Relaxed surfaces of MnFe6B2 (Immm)

Miller indices refer to the conventional cell with roughly a = 6.7 Å, b = 6.8 Å, c = 7.7 Å. A slab's termination, or an adsorbate's site, needn't be the most stable one. Unless it was free, the lattice is the bulk crystal's, which may come from another functional.

A (111) slab with N added as an adsorbate (16 B, 48 Fe, 8 Mn and 1 N atoms, net moment 94.3 μB), relaxed in RPBE with the first 36 atoms held:
73
Lattice="9.6788 0 0 4.7274 9.1971 0 0 0 21.7536" pbc="T T F"
Mn 4.344 2.953 5.549
B 12.234 7.101 6.125
Mn 9.631 3.291 6.273
Fe 11.047 5.434 6.34
B 6.522 8.25 6.25
Fe 3.411 0.456 6.449
Fe 6.856 3.572 6.397
Fe 0.997 0.985 6.502
Fe 5.843 1.081 6.533
Fe 10.208 7.82 6.586
Fe 4.416 7.949 6.555
Fe 3.808 5.418 6.655
Fe 6.318 6.287 6.715
B 12.111 8.725 6.737
Fe 8.605 5.51 6.838
Fe 2.384 3.169 7.02
B 8.03 7.561 6.992
Fe 8.233 1.399 7.092
B 2.505 1.352 8.098
B 6.644 2.324 8.121
Fe 12.063 6.958 8.227
Fe 4.495 2.23 8.373
Fe 6.361 8.61 8.357
Fe 8.227 3.722 8.457
Fe 5.802 4.367 8.474
Fe 10.594 4.443 8.497
Fe 10.203 2.015 8.649
Mn 4.85 6.599 8.618
Mn 9.665 6.715 8.571
Fe 8.774 8.943 8.617
Fe 6.464 0.246 8.692
Fe 13.588 8.896 8.702
Fe 7.317 6.322 9.025
B 2.483 2.862 9.085
Fe 3.331 4.758 9.074
B 8.134 1.634 9.273
B 11.336 5.79 9.979
Fe 6.476 2.677 10.222
B 7.311 4.579 10.166
Fe 2.474 1.121 10.257
Fe 10.612 7.723 10.541
Mn 4.942 0.815 10.63
Fe 9.268 5.422 10.6
Fe 13.001 7.176 10.551
Fe 5.742 7.705 10.635
Mn 9.793 0.721 10.669
Fe 8.895 3.003 10.732
Fe 4.016 3.09 10.781
Fe 11.239 3.708 10.788
Fe 5.309 5.264 10.824
Fe 8.152 8.027 10.892
Fe 7.407 0.454 11.016
B 7.292 6.098 11.145
B 3.154 5.099 11.156
Fe 7.387 4.302 12.223
Fe 11.237 6.015 12.164
B 6.492 9.087 12.258
Fe 1.131 1.914 12.414
B 12.086 7.886 12.51
Fe 3.494 1.18 12.598
Fe 5.925 1.903 12.648
Fe 3.953 6.363 12.712
Fe 10.1 8.646 12.688
Fe 13.986 8.812 12.657
Fe 8.782 6.444 12.758
Fe 6.375 6.973 12.8
Fe 8.363 2.023 12.861
Fe 2.832 3.837 12.877
Mn 9.813 4.14 12.984
B 7.99 8.393 12.992
B 7.251 0.309 13.116
N 4.334 2.738 13.278
Mn 5.355 4.362 13.475

A (111) slab with N added as an adsorbate (16 B, 48 Fe, 8 Mn and 1 N atoms, net moment 94.8 μB), relaxed in RPBE with the first 36 atoms held:
73
Lattice="9.6788 0 0 4.7274 9.1971 0 0 0 21.7536" pbc="T T F"
Mn 4.344 2.953 5.549
B 12.234 7.101 6.125
Mn 9.631 3.291 6.273
Fe 11.047 5.434 6.34
B 6.522 8.25 6.25
Fe 3.411 0.456 6.449
Fe 6.856 3.572 6.397
Fe 0.997 0.985 6.502
Fe 5.843 1.081 6.533
Fe 10.208 7.82 6.586
Fe 4.416 7.949 6.555
Fe 3.808 5.418 6.655
Fe 6.318 6.287 6.715
B 12.111 8.725 6.737
Fe 8.605 5.51 6.838
Fe 2.384 3.169 7.02
B 8.03 7.561 6.992
Fe 8.233 1.399 7.092
B 2.505 1.352 8.098
B 6.644 2.324 8.121
Fe 12.063 6.958 8.227
Fe 4.495 2.23 8.373
Fe 6.361 8.61 8.357
Fe 8.227 3.722 8.457
Fe 5.802 4.367 8.474
Fe 10.594 4.443 8.497
Fe 10.203 2.015 8.649
Mn 4.85 6.599 8.618
Mn 9.665 6.715 8.571
Fe 8.774 8.943 8.617
Fe 6.464 0.246 8.692
Fe 13.588 8.896 8.702
Fe 7.317 6.322 9.025
B 2.483 2.862 9.085
Fe 3.331 4.758 9.074
B 8.134 1.634 9.273
B 11.334 5.8 9.98
Fe 2.479 1.109 10.224
Fe 6.462 2.673 10.177
B 7.31 4.571 10.168
Mn 4.94 0.833 10.634
Fe 9.265 5.413 10.601
Fe 13.008 7.192 10.552
Fe 5.746 7.687 10.647
Fe 10.612 7.737 10.552
Mn 9.805 0.724 10.679
Fe 8.883 2.988 10.752
Fe 3.99 3.066 10.781
Fe 11.25 3.721 10.801
Fe 5.302 5.208 10.863
Fe 8.155 8.02 10.902
Fe 7.408 0.477 11.022
B 3.162 5.122 11.153
B 7.289 6.076 11.17
Fe 7.393 4.234 12.231
Fe 11.244 6.036 12.163
B 6.509 9.069 12.221
Fe 1.184 1.92 12.42
Fe 3.477 1.157 12.539
B 12.084 7.917 12.503
Fe 5.977 2.018 12.59
Fe 10.103 8.686 12.7
Fe 13.984 8.845 12.678
Fe 3.912 6.377 12.76
Fe 8.814 6.449 12.752
Fe 6.436 6.989 12.848
Fe 8.416 2.003 12.908
Fe 2.941 3.828 12.854
Mn 9.838 4.139 12.977
B 8.006 8.391 13.001
B 7.221 0.342 13.124
Mn 5.425 4.423 13.648
N 5.256 6.203 13.958

A (111) slab (16 B, 48 Fe and 8 Mn atoms, net moment 96.3 μB), relaxed in RPBE with the first 36 atoms held:
72
Lattice="9.6788 0 0 4.7274 9.1971 0 0 0 21.7536" pbc="T T F"
Mn 4.344 2.953 5.549
B 12.234 7.101 6.125
Mn 9.631 3.291 6.273
Fe 11.047 5.434 6.34
B 6.522 8.25 6.25
Fe 3.411 0.456 6.449
Fe 6.856 3.572 6.397
Fe 0.997 0.985 6.502
Fe 5.843 1.081 6.533
Fe 10.208 7.82 6.586
Fe 4.416 7.949 6.555
Fe 3.808 5.418 6.655
Fe 6.318 6.287 6.715
B 12.111 8.725 6.737
Fe 8.605 5.51 6.838
Fe 2.384 3.169 7.02
B 8.03 7.561 6.992
Fe 8.233 1.399 7.092
B 2.505 1.352 8.098
B 6.644 2.324 8.121
Fe 12.063 6.958 8.227
Fe 4.495 2.23 8.373
Fe 6.361 8.61 8.357
Fe 8.227 3.722 8.457
Fe 5.802 4.367 8.474
Fe 10.594 4.443 8.497
Fe 10.203 2.015 8.649
Mn 4.85 6.599 8.618
Mn 9.665 6.715 8.571
Fe 8.774 8.943 8.617
Fe 6.464 0.246 8.692
Fe 13.588 8.896 8.702
Fe 7.317 6.322 9.025
B 2.483 2.862 9.085
Fe 3.331 4.758 9.074
B 8.134 1.634 9.273
B 11.337 5.797 9.981
Fe 2.475 1.112 10.23
Fe 6.462 2.674 10.181
B 7.306 4.572 10.165
Mn 4.941 0.833 10.637
Fe 9.267 5.418 10.603
Fe 13.006 7.187 10.561
Fe 5.745 7.687 10.637
Fe 10.61 7.734 10.552
Mn 9.805 0.719 10.683
Fe 8.88 2.992 10.752
Fe 3.991 3.068 10.779
Fe 11.243 3.709 10.797
Fe 5.294 5.204 10.88
Fe 8.158 8.019 10.896
Fe 7.407 0.472 11.026
B 3.144 5.11 11.133
B 7.287 6.08 11.155
Fe 7.409 4.265 12.228
Fe 11.235 6.033 12.161
B 6.488 9.07 12.26
Fe 1.189 1.924 12.42
Fe 3.474 1.145 12.541
B 12.085 7.903 12.521
Fe 5.979 2.008 12.602
Fe 3.946 6.35 12.723
Fe 10.1 8.68 12.697
Fe 13.988 8.807 12.667
Fe 8.791 6.447 12.753
Fe 6.376 6.978 12.802
Fe 8.416 2 12.908
Fe 2.936 3.862 12.856
Mn 9.835 4.141 12.982
B 7.995 8.38 13.003
B 7.234 0.329 13.13
Mn 5.452 4.48 13.7

A (111) slab with Cl added as an adsorbate (20 B, 1 Cl, 60 Fe and 10 Mn atoms, net moment 186.8 μB), relaxed in r2SCAN with the first 50 atoms held:
91
Lattice="9.7395 0 0 4.7143 9.2637 0 0 0 23.8566" pbc="T T F"
Mn 4.476 2.978 5.621
Mn 9.725 3.282 6.069
B 12.292 7.143 6.225
B 6.595 8.266 6.304
Fe 3.483 0.502 6.418
Fe 7.012 3.456 6.392
Fe 11.186 5.437 6.418
Fe 1.042 0.943 6.527
Fe 4.469 8.005 6.463
Fe 5.92 1.055 6.603
Fe 10.257 7.888 6.566
Fe 3.902 5.433 6.701
Fe 6.4 6.243 6.699
Fe 8.744 5.555 6.774
B 12.215 8.751 6.841
Fe 2.391 3.151 7.012
B 8.078 7.613 7.046
Fe 8.321 1.423 7.115
B 2.574 1.353 8.145
B 6.722 2.287 8.227
Fe 12.153 6.995 8.312
Fe 4.566 2.215 8.388
Fe 8.286 3.799 8.431
Fe 5.844 4.343 8.413
Fe 6.452 8.701 8.376
Fe 10.293 2.023 8.628
Fe 10.663 4.419 8.568
Mn 4.918 6.687 8.611
Mn 9.758 6.737 8.607
Fe 8.861 9.009 8.578
Fe 13.717 8.992 8.67
Fe 6.592 0.182 8.762
Fe 7.386 6.428 8.998
B 2.547 2.834 9.095
Fe 3.316 4.805 9.064
B 8.203 1.667 9.289
B 11.386 5.821 10.048
B 7.407 4.675 10.194
Fe 2.543 1.065 10.277
Fe 6.549 2.762 10.315
Fe 13.13 7.183 10.557
Mn 5.025 0.796 10.678
Mn 9.895 0.796 10.678
Fe 4.078 3.118 10.69
Fe 8.957 3.088 10.681
Fe 5.416 5.339 10.702
Fe 9.349 5.517 10.655
Fe 10.687 7.738 10.667
Fe 5.808 7.767 10.676
Fe 11.374 3.673 10.8
Fe 8.221 8.095 11.021
Fe 7.506 0.521 11.082
B 7.349 6.183 11.157
B 3.371 5.037 11.3
B 6.567 9.192 12.066
Fe 11.445 6.05 12.312
B 12.225 8.015 12.26
Fe 7.383 4.431 12.367
Fe 3.465 1.409 12.591
Fe 1.058 1.86 12.684
Mn 5.005 4.093 12.724
Fe 14.213 8.833 12.732
Fe 5.926 1.839 12.766
Mn 9.849 4.176 12.791
Fe 4.124 6.433 12.765
Fe 8.89 6.501 12.909
Fe 6.484 7.104 12.9
Fe 8.331 2.141 12.983
Fe 2.618 3.86 13.047
Fe 10.202 8.619 12.982
B 8.049 8.559 13.138
B 7.478 0.228 13.22
Fe 1.747 0.17 14.256
B 6.72 3.247 14.287
Fe 12.367 7.66 14.334
B 2.59 2.094 14.526
Fe 6.081 5.317 14.473
Fe 4.17 0.545 14.731
Fe 10.922 5.45 14.731
Fe 9.003 0.613 14.839
Fe 4.544 2.968 14.794
Fe 8.374 4.571 14.785
Fe 6.584 1.129 14.917
Fe 10.332 2.792 14.888
Fe 3.628 5.387 14.894
Fe 7.806 7.388 14.98
B 8.199 2.552 15.055
B 2.491 3.699 15.136
Mn 5.048 7.542 15.264
Mn 10.413 8.058 15.86
Cl 9.133 6.107 16.614

A (111) slab with Cl added as an adsorbate (20 B, 1 Cl, 60 Fe and 10 Mn atoms, net moment 187.3 μB), relaxed in r2SCAN with the first 50 atoms held:
91
Lattice="9.7395 0 0 4.7143 9.2637 0 0 0 23.8566" pbc="T T F"
Mn 4.476 2.978 5.621
Mn 9.725 3.282 6.069
B 12.292 7.143 6.225
B 6.595 8.266 6.304
Fe 3.483 0.502 6.418
Fe 7.012 3.456 6.392
Fe 11.186 5.437 6.418
Fe 1.042 0.943 6.527
Fe 4.469 8.005 6.463
Fe 5.92 1.055 6.603
Fe 10.257 7.888 6.566
Fe 3.902 5.433 6.701
Fe 6.4 6.243 6.699
Fe 8.744 5.555 6.774
B 12.215 8.751 6.841
Fe 2.391 3.151 7.012
B 8.078 7.613 7.046
Fe 8.321 1.423 7.115
B 2.574 1.353 8.145
B 6.722 2.287 8.227
Fe 12.153 6.995 8.312
Fe 4.566 2.215 8.388
Fe 8.286 3.799 8.431
Fe 5.844 4.343 8.413
Fe 6.452 8.701 8.376
Fe 10.293 2.023 8.628
Fe 10.663 4.419 8.568
Mn 4.918 6.687 8.611
Mn 9.758 6.737 8.607
Fe 8.861 9.009 8.578
Fe 13.717 8.992 8.67
Fe 6.592 0.182 8.762
Fe 7.386 6.428 8.998
B 2.547 2.834 9.095
Fe 3.316 4.805 9.064
B 8.203 1.667 9.289
B 11.386 5.821 10.048
B 7.407 4.675 10.194
Fe 2.543 1.065 10.277
Fe 6.549 2.762 10.315
Fe 13.13 7.183 10.557
Mn 5.025 0.796 10.678
Mn 9.895 0.796 10.678
Fe 4.078 3.118 10.69
Fe 8.957 3.088 10.681
Fe 5.416 5.339 10.702
Fe 9.349 5.517 10.655
Fe 10.687 7.738 10.667
Fe 5.808 7.767 10.676
Fe 11.374 3.673 10.8
Fe 7.507 0.52 11.074
Fe 8.225 8.097 11.067
B 7.353 6.183 11.166
B 3.378 5.035 11.306
B 6.558 9.186 12.072
Fe 11.447 6.048 12.288
B 12.22 8.017 12.253
Fe 7.379 4.424 12.355
Fe 3.454 1.398 12.593
Fe 1.047 1.859 12.686
Mn 5.006 4.115 12.749
Fe 14.206 8.834 12.729
Fe 5.907 1.846 12.764
Mn 9.857 4.174 12.753
Fe 4.111 6.439 12.776
Fe 6.478 7.085 12.928
Fe 8.317 2.151 12.973
Fe 2.617 3.86 13.043
Fe 8.9 6.503 12.985
Fe 10.194 8.633 12.97
B 7.471 0.236 13.207
B 8.036 8.543 13.192
Fe 1.721 0.177 14.261
B 6.673 3.239 14.305
Fe 12.326 7.685 14.327
B 2.547 2.108 14.519
Fe 8.35 4.554 14.635
Fe 6.04 5.324 14.551
Fe 4.169 0.578 14.717
Fe 10.895 5.465 14.656
Fe 8.984 0.637 14.826
Fe 4.503 2.977 14.807
Fe 6.563 1.104 14.907
Fe 10.289 2.841 14.887
Fe 3.584 5.403 14.911
B 8.161 2.562 15.049
B 2.455 3.718 15.135
Fe 7.71 7.381 15.096
Mn 4.981 7.566 15.262
Mn 10.412 7.999 15.906
Cl 8.615 7.165 17.207

A (111) slab with Cl added as an adsorbate (20 B, 1 Cl, 60 Fe and 10 Mn atoms, net moment 187.3 μB), relaxed in r2SCAN with the first 50 atoms held:
91
Lattice="9.7395 0 0 4.7143 9.2637 0 0 0 23.8566" pbc="T T F"
Mn 4.476 2.978 5.621
Mn 9.725 3.282 6.069
B 12.292 7.143 6.225
B 6.595 8.266 6.304
Fe 3.483 0.502 6.418
Fe 7.012 3.456 6.392
Fe 11.186 5.437 6.418
Fe 1.042 0.943 6.527
Fe 4.469 8.005 6.463
Fe 5.92 1.055 6.603
Fe 10.257 7.888 6.566
Fe 3.902 5.433 6.701
Fe 6.4 6.243 6.699
Fe 8.744 5.555 6.774
B 12.215 8.751 6.841
Fe 2.391 3.151 7.012
B 8.078 7.613 7.046
Fe 8.321 1.423 7.115
B 2.574 1.353 8.145
B 6.722 2.287 8.227
Fe 12.153 6.995 8.312
Fe 4.566 2.215 8.388
Fe 8.286 3.799 8.431
Fe 5.844 4.343 8.413
Fe 6.452 8.701 8.376
Fe 10.293 2.023 8.628
Fe 10.663 4.419 8.568
Mn 4.918 6.687 8.611
Mn 9.758 6.737 8.607
Fe 8.861 9.009 8.578
Fe 13.717 8.992 8.67
Fe 6.592 0.182 8.762
Fe 7.386 6.428 8.998
B 2.547 2.834 9.095
Fe 3.316 4.805 9.064
B 8.203 1.667 9.289
B 11.386 5.821 10.048
B 7.407 4.675 10.194
Fe 2.543 1.065 10.277
Fe 6.549 2.762 10.315
Fe 13.13 7.183 10.557
Mn 5.025 0.796 10.678
Mn 9.895 0.796 10.678
Fe 4.078 3.118 10.69
Fe 8.957 3.088 10.681
Fe 5.416 5.339 10.702
Fe 9.349 5.517 10.655
Fe 10.687 7.738 10.667
Fe 5.808 7.767 10.676
Fe 11.374 3.673 10.8
Fe 7.505 0.529 11.077
Fe 8.224 8.099 11.079
B 7.357 6.181 11.166
B 3.378 5.033 11.305
B 6.562 9.183 12.073
B 12.214 8.024 12.244
Fe 11.452 6.051 12.289
Fe 7.378 4.421 12.353
Fe 3.468 1.369 12.622
Fe 1.053 1.857 12.684
Mn 9.854 4.171 12.744
Fe 14.206 8.834 12.725
Fe 5.9 1.842 12.772
Mn 5.003 4.115 12.75
Fe 4.124 6.438 12.763
Fe 6.488 7.07 12.934
Fe 8.313 2.154 12.974
Fe 2.612 3.854 13.04
Fe 8.919 6.507 12.99
Fe 10.196 8.639 12.985
B 7.473 0.233 13.209
B 8.04 8.546 13.206
Fe 1.69 0.173 14.254
B 6.662 3.245 14.321
Fe 12.355 7.666 14.294
B 2.524 2.113 14.501
Fe 8.344 4.569 14.624
Fe 6.022 5.315 14.588
Fe 10.87 5.459 14.645
Fe 4.132 0.56 14.838
Fe 8.973 0.635 14.833
Fe 4.49 2.958 14.774
Fe 6.56 1.11 14.902
Fe 10.274 2.851 14.883
Fe 3.565 5.396 14.899
B 8.149 2.571 15.057
B 2.44 3.714 15.131
Fe 7.629 7.338 15.065
Mn 4.965 7.551 15.272
Mn 10.512 7.952 15.859
Cl 8.486 8.34 17.008

A (111) slab (20 B, 60 Fe and 10 Mn atoms, net moment 187.1 μB), relaxed in r2SCAN with the first 50 atoms held:
90
Lattice="9.7395 0 0 4.7143 9.2637 0 0 0 23.8566" pbc="T T F"
Mn 4.476 2.978 5.621
Mn 9.725 3.282 6.069
B 12.292 7.143 6.225
B 6.595 8.266 6.304
Fe 3.483 0.502 6.418
Fe 7.012 3.456 6.392
Fe 11.186 5.437 6.418
Fe 1.042 0.943 6.527
Fe 4.469 8.005 6.463
Fe 5.92 1.055 6.603
Fe 10.257 7.888 6.566
Fe 3.902 5.433 6.701
Fe 6.4 6.243 6.699
Fe 8.744 5.555 6.774
B 12.215 8.751 6.841
Fe 2.391 3.151 7.012
B 8.078 7.613 7.046
Fe 8.321 1.423 7.115
B 2.574 1.353 8.145
B 6.722 2.287 8.227
Fe 12.153 6.995 8.312
Fe 4.566 2.215 8.388
Fe 8.286 3.799 8.431
Fe 5.844 4.343 8.413
Fe 6.452 8.701 8.376
Fe 10.293 2.023 8.628
Fe 10.663 4.419 8.568
Mn 4.918 6.687 8.611
Mn 9.758 6.737 8.607
Fe 8.861 9.009 8.578
Fe 13.717 8.992 8.67
Fe 6.592 0.182 8.762
Fe 7.386 6.428 8.998
B 2.547 2.834 9.095
Fe 3.316 4.805 9.064
B 8.203 1.667 9.289
B 11.386 5.821 10.048
B 7.407 4.675 10.194
Fe 2.543 1.065 10.277
Fe 6.549 2.762 10.315
Fe 13.13 7.183 10.557
Mn 5.025 0.796 10.678
Mn 9.895 0.796 10.678
Fe 4.078 3.118 10.69
Fe 8.957 3.088 10.681
Fe 5.416 5.339 10.702
Fe 9.349 5.517 10.655
Fe 10.687 7.738 10.667
Fe 5.808 7.767 10.676
Fe 11.374 3.673 10.8
Fe 8.215 8.094 11.04
Fe 7.507 0.526 11.078
B 7.358 6.182 11.161
B 3.38 5.035 11.308
B 6.56 9.19 12.066
Fe 11.451 6.052 12.293
B 12.218 8.022 12.259
Fe 7.379 4.431 12.357
Fe 3.456 1.414 12.594
Fe 1.046 1.866 12.686
Mn 5.008 4.112 12.75
Mn 9.846 4.171 12.744
Fe 14.209 8.832 12.73
Fe 5.903 1.843 12.779
Fe 4.108 6.436 12.787
Fe 8.928 6.516 12.945
Fe 6.48 7.058 12.925
Fe 8.311 2.158 12.98
Fe 2.61 3.864 13.048
Fe 10.203 8.646 12.969
B 8.044 8.573 13.127
B 7.478 0.242 13.21
Fe 1.729 0.168 14.239
B 6.682 3.247 14.304
Fe 12.373 7.7 14.341
B 2.545 2.106 14.516
Fe 6.013 5.303 14.583
Fe 8.361 4.617 14.654
Fe 10.861 5.426 14.657
Fe 4.13 0.541 14.752
Fe 9.007 0.652 14.828
Fe 4.504 2.969 14.797
Fe 6.567 1.096 14.938
Fe 10.29 2.855 14.89
Fe 3.575 5.418 14.936
B 8.165 2.597 15.047
Fe 7.756 7.401 14.964
B 2.466 3.715 15.134
Mn 5.038 7.572 15.292
Mn 10.292 7.887 15.737

A (111) slab with H added as an adsorbate (20 B, 60 Fe, 1 H and 10 Mn atoms, net moment 186.7 μB), relaxed in r2SCAN with the first 50 atoms held:
91
Lattice="9.7395 0 0 4.7143 9.2637 0 0 0 23.8566" pbc="T T F"
Mn 4.476 2.978 5.621
Mn 9.725 3.282 6.069
B 12.292 7.143 6.225
B 6.595 8.266 6.304
Fe 3.483 0.502 6.418
Fe 7.012 3.456 6.392
Fe 11.186 5.437 6.418
Fe 1.042 0.943 6.527
Fe 4.469 8.005 6.463
Fe 5.92 1.055 6.603
Fe 10.257 7.888 6.566
Fe 3.902 5.433 6.701
Fe 6.4 6.243 6.699
Fe 8.744 5.555 6.774
B 12.215 8.751 6.841
Fe 2.391 3.151 7.012
B 8.078 7.613 7.046
Fe 8.321 1.423 7.115
B 2.574 1.353 8.145
B 6.722 2.287 8.227
Fe 12.153 6.995 8.312
Fe 4.566 2.215 8.388
Fe 8.286 3.799 8.431
Fe 5.844 4.343 8.413
Fe 6.452 8.701 8.376
Fe 10.293 2.023 8.628
Fe 10.663 4.419 8.568
Mn 4.918 6.687 8.611
Mn 9.758 6.737 8.607
Fe 8.861 9.009 8.578
Fe 13.717 8.992 8.67
Fe 6.592 0.182 8.762
Fe 7.386 6.428 8.998
B 2.547 2.834 9.095
Fe 3.316 4.805 9.064
B 8.203 1.667 9.289
B 11.386 5.821 10.048
B 7.407 4.675 10.194
Fe 2.543 1.065 10.277
Fe 6.549 2.762 10.315
Fe 13.13 7.183 10.557
Mn 5.025 0.796 10.678
Mn 9.895 0.796 10.678
Fe 4.078 3.118 10.69
Fe 8.957 3.088 10.681
Fe 5.416 5.339 10.702
Fe 9.349 5.517 10.655
Fe 10.687 7.738 10.667
Fe 5.808 7.767 10.676
Fe 11.374 3.673 10.8
Fe 8.21 8.096 11.038
Fe 7.507 0.527 11.08
B 7.359 6.181 11.158
B 3.375 5.037 11.305
B 6.554 9.187 12.067
Fe 11.445 6.056 12.287
B 12.218 8.023 12.26
Fe 7.386 4.431 12.352
Fe 3.451 1.408 12.59
Fe 1.042 1.868 12.682
Mn 9.854 4.175 12.749
Fe 14.205 8.831 12.731
Fe 5.897 1.849 12.778
Mn 5.02 4.13 12.757
Fe 4.088 6.437 12.786
Fe 8.929 6.522 12.924
Fe 6.476 7.022 12.935
Fe 8.307 2.163 12.981
Fe 2.625 3.884 13.05
Fe 10.198 8.645 12.969
B 8.034 8.568 13.12
B 7.472 0.248 13.212
Fe 1.723 0.164 14.233
B 6.674 3.257 14.295
Fe 12.349 7.709 14.342
B 2.533 2.108 14.494
Fe 8.345 4.646 14.633
Fe 4.124 0.531 14.749
Fe 5.985 5.273 14.662
Fe 10.857 5.453 14.671
Fe 9.006 0.662 14.826
Fe 4.491 2.951 14.788
Fe 6.562 1.106 14.938
Fe 10.285 2.862 14.887
B 8.163 2.616 15.038
Fe 3.571 5.396 14.96
Fe 7.78 7.403 14.952
B 2.441 3.719 15.123
Mn 5.026 7.578 15.252
Mn 10.296 7.909 15.771
H 4.95 5.858 15.97

A (111) slab with H added as an adsorbate (20 B, 60 Fe, 1 H and 10 Mn atoms, net moment 186.7 μB), relaxed in r2SCAN with the first 50 atoms held:
91
Lattice="9.7395 0 0 4.7143 9.2637 0 0 0 23.8566" pbc="T T F"
Mn 4.476 2.978 5.621
Mn 9.725 3.282 6.069
B 12.292 7.143 6.225
B 6.595 8.266 6.304
Fe 3.483 0.502 6.418
Fe 7.012 3.456 6.392
Fe 11.186 5.437 6.418
Fe 1.042 0.943 6.527
Fe 4.469 8.005 6.463
Fe 5.92 1.055 6.603
Fe 10.257 7.888 6.566
Fe 3.902 5.433 6.701
Fe 6.4 6.243 6.699
Fe 8.744 5.555 6.774
B 12.215 8.751 6.841
Fe 2.391 3.151 7.012
B 8.078 7.613 7.046
Fe 8.321 1.423 7.115
B 2.574 1.353 8.145
B 6.722 2.287 8.227
Fe 12.153 6.995 8.312
Fe 4.566 2.215 8.388
Fe 8.286 3.799 8.431
Fe 5.844 4.343 8.413
Fe 6.452 8.701 8.376
Fe 10.293 2.023 8.628
Fe 10.663 4.419 8.568
Mn 4.918 6.687 8.611
Mn 9.758 6.737 8.607
Fe 8.861 9.009 8.578
Fe 13.717 8.992 8.67
Fe 6.592 0.182 8.762
Fe 7.386 6.428 8.998
B 2.547 2.834 9.095
Fe 3.316 4.805 9.064
B 8.203 1.667 9.289
B 11.386 5.821 10.048
B 7.407 4.675 10.194
Fe 2.543 1.065 10.277
Fe 6.549 2.762 10.315
Fe 13.13 7.183 10.557
Mn 5.025 0.796 10.678
Mn 9.895 0.796 10.678
Fe 4.078 3.118 10.69
Fe 8.957 3.088 10.681
Fe 5.416 5.339 10.702
Fe 9.349 5.517 10.655
Fe 10.687 7.738 10.667
Fe 5.808 7.767 10.676
Fe 11.374 3.673 10.8
Fe 8.215 8.096 11.028
Fe 7.506 0.525 11.077
B 7.355 6.181 11.16
B 3.378 5.035 11.31
B 6.566 9.186 12.071
Fe 11.444 6.05 12.285
B 12.217 8.02 12.261
Fe 7.38 4.431 12.364
Fe 3.462 1.41 12.596
Fe 1.053 1.864 12.687
Fe 14.211 8.832 12.729
Fe 5.905 1.848 12.776
Mn 5.012 4.124 12.753
Mn 9.844 4.171 12.756
Fe 4.096 6.436 12.795
Fe 8.922 6.512 12.909
Fe 6.465 7.057 12.915
Fe 8.315 2.156 12.98
Fe 2.615 3.864 13.047
Fe 10.199 8.633 12.98
B 8.038 8.562 13.131
B 7.476 0.238 13.209
Fe 1.731 0.166 14.241
B 6.69 3.248 14.296
Fe 12.37 7.695 14.344
B 2.553 2.105 14.52
Fe 6.022 5.296 14.589
Fe 4.134 0.536 14.748
Fe 8.366 4.607 14.711
Fe 10.861 5.437 14.658
Fe 9.009 0.648 14.823
Fe 4.508 2.971 14.786
Fe 6.565 1.101 14.936
Fe 10.299 2.855 14.889
Fe 3.593 5.417 14.945
Fe 7.801 7.363 14.93
B 8.18 2.576 15.044
B 2.472 3.719 15.131
Mn 5.031 7.584 15.295
H 7.343 5.777 15.664
Mn 10.303 7.896 15.755

A (111) slab with H added as an adsorbate (20 B, 60 Fe, 1 H and 10 Mn atoms, net moment 186.7 μB), relaxed in r2SCAN with the first 50 atoms held:
91
Lattice="9.7395 0 0 4.7143 9.2637 0 0 0 23.8566" pbc="T T F"
Mn 4.476 2.978 5.621
Mn 9.725 3.282 6.069
B 12.292 7.143 6.225
B 6.595 8.266 6.304
Fe 3.483 0.502 6.418
Fe 7.012 3.456 6.392
Fe 11.186 5.437 6.418
Fe 1.042 0.943 6.527
Fe 4.469 8.005 6.463
Fe 5.92 1.055 6.603
Fe 10.257 7.888 6.566
Fe 3.902 5.433 6.701
Fe 6.4 6.243 6.699
Fe 8.744 5.555 6.774
B 12.215 8.751 6.841
Fe 2.391 3.151 7.012
B 8.078 7.613 7.046
Fe 8.321 1.423 7.115
B 2.574 1.353 8.145
B 6.722 2.287 8.227
Fe 12.153 6.995 8.312
Fe 4.566 2.215 8.388
Fe 8.286 3.799 8.431
Fe 5.844 4.343 8.413
Fe 6.452 8.701 8.376
Fe 10.293 2.023 8.628
Fe 10.663 4.419 8.568
Mn 4.918 6.687 8.611
Mn 9.758 6.737 8.607
Fe 8.861 9.009 8.578
Fe 13.717 8.992 8.67
Fe 6.592 0.182 8.762
Fe 7.386 6.428 8.998
B 2.547 2.834 9.095
Fe 3.316 4.805 9.064
B 8.203 1.667 9.289
B 11.386 5.821 10.048
B 7.407 4.675 10.194
Fe 2.543 1.065 10.277
Fe 6.549 2.762 10.315
Fe 13.13 7.183 10.557
Mn 5.025 0.796 10.678
Mn 9.895 0.796 10.678
Fe 4.078 3.118 10.69
Fe 8.957 3.088 10.681
Fe 5.416 5.339 10.702
Fe 9.349 5.517 10.655
Fe 10.687 7.738 10.667
Fe 5.808 7.767 10.676
Fe 11.374 3.673 10.8
Fe 8.217 8.094 11.038
Fe 7.507 0.525 11.078
B 7.36 6.18 11.159
B 3.378 5.037 11.308
B 6.561 9.185 12.068
Fe 11.444 6.05 12.29
B 12.213 8.02 12.261
Fe 7.382 4.433 12.364
Fe 3.458 1.403 12.596
Fe 1.048 1.867 12.676
Mn 9.852 4.168 12.74
Fe 14.202 8.833 12.724
Fe 5.896 1.848 12.779
Mn 5.021 4.138 12.763
Fe 4.096 6.437 12.79
Fe 8.918 6.51 12.949
Fe 6.461 7.047 12.905
Fe 8.307 2.157 12.98
Fe 2.622 3.86 13.043
Fe 10.194 8.635 12.975
B 8.028 8.557 13.134
B 7.467 0.241 13.21
Fe 1.712 0.172 14.231
B 6.678 3.248 14.297
Fe 12.361 7.703 14.345
B 2.545 2.099 14.515
Fe 8.375 4.584 14.646
Fe 6.032 5.281 14.668
Fe 10.857 5.418 14.656
Fe 4.115 0.523 14.751
Fe 8.994 0.641 14.825
Fe 4.502 2.964 14.788
Fe 6.55 1.094 14.939
Fe 10.291 2.842 14.886
Fe 3.563 5.415 14.938
B 8.16 2.574 15.046
Fe 7.727 7.376 14.956
B 2.457 3.709 15.132
Mn 5.021 7.569 15.259
Mn 10.272 7.867 15.73
H 6.445 6.463 15.875
